Relaxed surfaces of TiGeO3 (R-3)

Miller indices refer to the conventional cell with roughly a = 5.0 Å, c = 19.9 Å. A slab's termination, or an adsorbate's site, needn't be the most stable one. Unless it was free, the lattice is the bulk crystal's, which may come from another functional.

A (0001) slab (4 Ge, 12 O and 4 Ti atoms), relaxed in r2SCAN:
20
Lattice="4.9776 0 0 -2.4888 4.3107 0 0 0 25.5397" pbc="T T F"
Ge 0 0 7.349
O -0.841 1.465 8.326
O 1.64 2.85 8.326
O -0.8 4.306 8.326
Ti 2.489 1.437 9.268
Ti 0 2.874 9.508
O 3.29 0.005 10.45
O 0.848 1.459 10.45
O 3.328 2.846 10.45
Ge 0 0 11.426
Ge 0 2.874 14.114
O 1.649 0.027 15.09
O 4.129 1.415 15.09
O 1.688 2.869 15.09
Ti 0 0 16.032
Ti 2.489 1.437 16.271
O 3.337 0.024 17.214
O 0.841 1.409 17.214
O 3.289 2.878 17.214
Ge 0 2.874 18.191
